Relaxed structures from a DFT study of these cases:
- bulk wurtzite AlN; stress-free
- bulk cubic perovskite SrRuO3; stress-free
- a shorted capacitor of wurtzite AlN (0001) between RuO2-ended SrRuO3(001) electrodes; 8 cation planes thick, cubic perovskite SrRuO3 strained to fit the film, single domain

They can include metastable forms, forms that only their symmetry keeps from distorting, and reference structures, such as a clean host or a free molecule. Many lattices were held, and may come from another functional. Learned potentials proposed many of the starting structures, and made any amorphous part.

A periodic stack of film and electrode (72 Al, 72 N, 55 O, 20 Ru and 15 Sr atoms), relaxed in r2SCAN+rVV10 with its third lattice vector free:
234
Lattice="0 5.3705 0 -13.953 2.6853 0 2.1937 -1.3648 34.0117" pbc="T T T"
Al -12.394 5.376 0.015
Al -1.498 2.636 0.091
Al -7.819 2.651 0.103
Al -0.033 5.328 0.076
N -10.864 2.698 1.809
N -4.634 2.67 1.83
N -6.206 5.322 1.756
N -7.755 2.679 1.949
N -3.114 5.328 1.894
N -12.393 5.36 1.915
N -9.34 5.357 1.893
N -0.003 -0.023 1.962
N -1.546 2.658 1.965
Al -4.681 0.857 2.397
Al -6.181 3.578 2.433
Al -7.742 6.215 2.405
Al -1.57 0.859 2.498
Al -12.397 3.57 2.475
Al -9.33 3.576 2.465
Al -3.107 3.555 2.489
Al 0.009 3.557 2.511
Al -10.859 6.283 2.458
N -4.667 0.876 4.325
N -6.193 3.565 4.34
N -7.749 6.234 4.329
N -1.564 0.869 4.395
N -12.403 3.565 4.379
N -9.319 3.563 4.363
N -3.112 3.556 4.383
N -0.001 3.557 4.403
N -10.859 6.266 4.364
Al -7.752 2.661 4.896
Al -4.662 2.657 4.935
Al -9.304 5.359 4.92
Al -6.205 5.35 4.925
Al -3.123 5.352 4.941
Al -0.004 -0.018 4.957
Al -10.859 2.673 4.96
Al -1.558 2.663 4.957
Al -12.399 5.355 4.956
N -7.756 2.665 6.813
N -4.66 2.66 6.839
N -6.206 5.35 6.831
N -9.308 5.356 6.828
N -3.115 5.351 6.846
N -0.006 -0.017 6.862
N -10.861 2.669 6.855
N -1.558 2.666 6.86
N -12.406 5.352 6.857
Al -4.66 0.874 7.422
Al -1.562 0.874 7.427
Al -12.41 3.564 7.434
Al -9.303 3.564 7.4
Al -6.211 3.558 7.404
Al -3.112 3.561 7.42
Al -0.006 3.561 7.432
Al -10.855 6.247 7.421
Al -7.757 6.249 7.4
N -4.655 0.874 9.324
N -1.562 0.876 9.332
N -12.411 3.565 9.336
N -9.307 3.561 9.304
N -6.209 3.559 9.312
N -3.109 3.561 9.321
N -0.007 3.562 9.338
N -10.859 6.246 9.32
N -7.758 6.248 9.307
Al -0.011 -0.015 9.906
Al -10.855 2.666 9.889
Al -7.763 2.667 9.884
Al -4.656 2.665 9.891
Al -1.562 2.667 9.904
Al -9.308 5.349 9.881
Al -3.107 5.345 9.906
Al -12.406 5.356 9.909
Al -6.208 5.351 9.885
N -0.012 -0.011 11.811
N -10.858 2.662 11.789
N -7.769 2.668 11.789
N -4.652 2.663 11.792
N -1.565 2.669 11.808
N -9.31 5.345 11.779
N -3.102 5.339 11.813
N -12.403 5.36 11.818
N -6.202 5.351 11.788
Al -6.207 3.554 12.347
Al -7.764 6.24 12.345
Al -4.648 0.876 12.368
Al -1.564 0.885 12.388
Al -12.402 3.56 12.367
Al -9.323 3.565 12.372
Al -3.113 3.551 12.403
Al -0.014 3.565 12.373
Al -10.839 6.251 12.382
N -6.214 3.548 14.239
N -7.758 6.237 14.234
N -4.634 0.873 14.268
N -1.569 0.898 14.293
N -3.124 3.539 14.334
N -12.401 3.563 14.264
N -9.344 3.565 14.28
N -0.013 3.572 14.271
N -10.814 6.252 14.294
Al -0.01 0.001 14.822
Al -7.78 2.661 14.789
Al -6.199 5.348 14.78
Al -12.392 5.368 14.804
Al -4.705 2.645 14.886
Al -10.882 2.659 14.892
Al -1.541 2.684 14.907
Al -9.264 5.338 14.89
Al -3.096 5.339 14.872
N -7.818 2.684 16.641
N -6.172 5.376 16.628
N -0.021 0.059 16.69
N -12.363 5.409 16.657
N -4.772 2.62 16.836
N -9.196 5.313 16.844
N -3.059 5.3 16.791
N -10.943 2.64 16.86
N -1.507 2.721 16.863
Al -4.644 0.764 17.322
Al -1.531 0.898 17.333
Al -7.586 0.994 17.319
Al -12.502 3.692 17.299
Al -6.392 3.684 17.3
Al 0.147 3.707 17.341
Al -9.328 3.46 17.364
Al -3.168 3.477 17.374
Al -10.808 6.15 17.357
O -12.604 4.021 19.042
O -6.728 4.027 19.023
O -4.462 0.613 19.082
O -7.314 1.329 19.064
O -3.645 3.241 19.121
O -9.604 3.308 19.14
O 0.667 4.057 19.052
O -10.418 6.006 19.108
O -1.552 0.967 19.153
Ru -5.47 2.383 19.212
Ru -8.608 5.079 19.197
Ru -11.417 2.398 19.303
Ru -0.31 2.398 19.658
Ru -2.803 4.953 19.692
O -1.524 3.668 20.402
Sr -5.878 5.056 21.133
Sr -8.348 2.345 21.16
O -5.718 2.421 21.246
O -8.42 4.884 21.203
O -11.477 2.283 21.285
Sr -11.14 5.028 21.277
O 0.4 2.068 21.455
O -3.42 5.213 21.505
Sr 0.029 -0.37 21.608
Sr -3.143 2.347 21.621
O -9.606 1.245 23.041
O -1.525 3.672 23.144
O -6.843 0.717 23.19
O -1.544 0.994 23.175
Ru -11.253 2.323 23.328
O -7.337 3.452 23.265
O -10.166 3.939 23.277
Ru -8.506 5.017 23.256
Ru -5.764 2.319 23.371
Ru -0.098 2.306 23.367
Ru -2.955 5.013 23.399
O 1.402 3.533 23.451
O -4.42 3.744 23.52
O -4.224 1.124 23.686
O 1.125 0.79 23.752
O -10.965 2.11 25.26
Sr -8.496 2.327 25.298
O -6.009 2.357 25.348
Sr -11.266 4.975 25.338
Sr -5.777 5.008 25.287
O -8.487 5.104 25.252
Sr -0.208 -0.397 25.429
Sr -2.918 2.323 25.389
O -0.469 2.451 25.357
O -2.665 4.952 25.395
O 1.262 0.995 26.982
O -4.556 0.78 27.134
Ru -11.298 2.33 27.249
O -9.792 3.546 27.2
O -4.102 3.459 27.223
O 1.237 3.682 27.204
Ru -0.151 2.323 27.347
O -6.888 3.901 27.348
Ru -8.493 5.017 27.299
O -7.344 1.225 27.43
Ru -5.708 2.329 27.374
Ru -2.97 5.03 27.413
O -10.048 6.199 27.409
O -1.638 1.098 27.493
O -1.419 3.814 27.679
O -8.529 4.844 29.219
Sr -8.579 2.314 29.261
O 0.215 2.309 29.335
Sr -2.934 2.394 29.337
O -11.508 2.556 29.258
Sr -11.31 5.127 29.291
Sr -0.017 -0.411 29.381
O -5.425 2.338 29.406
Sr -5.799 4.998 29.364
O -3.333 5.109 29.363
O -1.574 1.047 30.907
O -9.902 1.073 30.902
O -7.182 0.906 31
O -1.484 3.647 31.008
O -7.174 3.71 31.073
N -9.973 3.754 31.326
Ru -8.704 4.933 31.312
Ru -0.007 2.147 31.387
Ru -6.01 2.297 31.446
Ru -11.213 2.47 31.407
O 1.34 3.662 31.357
Ru -2.742 4.984 31.351
N 1.243 0.962 31.579
O -4.335 4.067 31.798
N -4.428 1.607 32.145
N -3.998 2.025 33.402
N -0.739 2.186 33.425
N -7.017 2.253 33.416
N -8.682 4.939 33.44
N -2.398 4.863 33.426
N -10.376 2.24 33.456
Al -4.06 4.01 33.7
O 0.639 -0.499 33.798
O -11.751 4.888 33.779
O -5.648 4.925 33.772
Al -2.319 1.261 33.938
Al -8.684 1.382 33.852
Al -7.156 4.011 33.998
Al -0.9 3.951 33.993
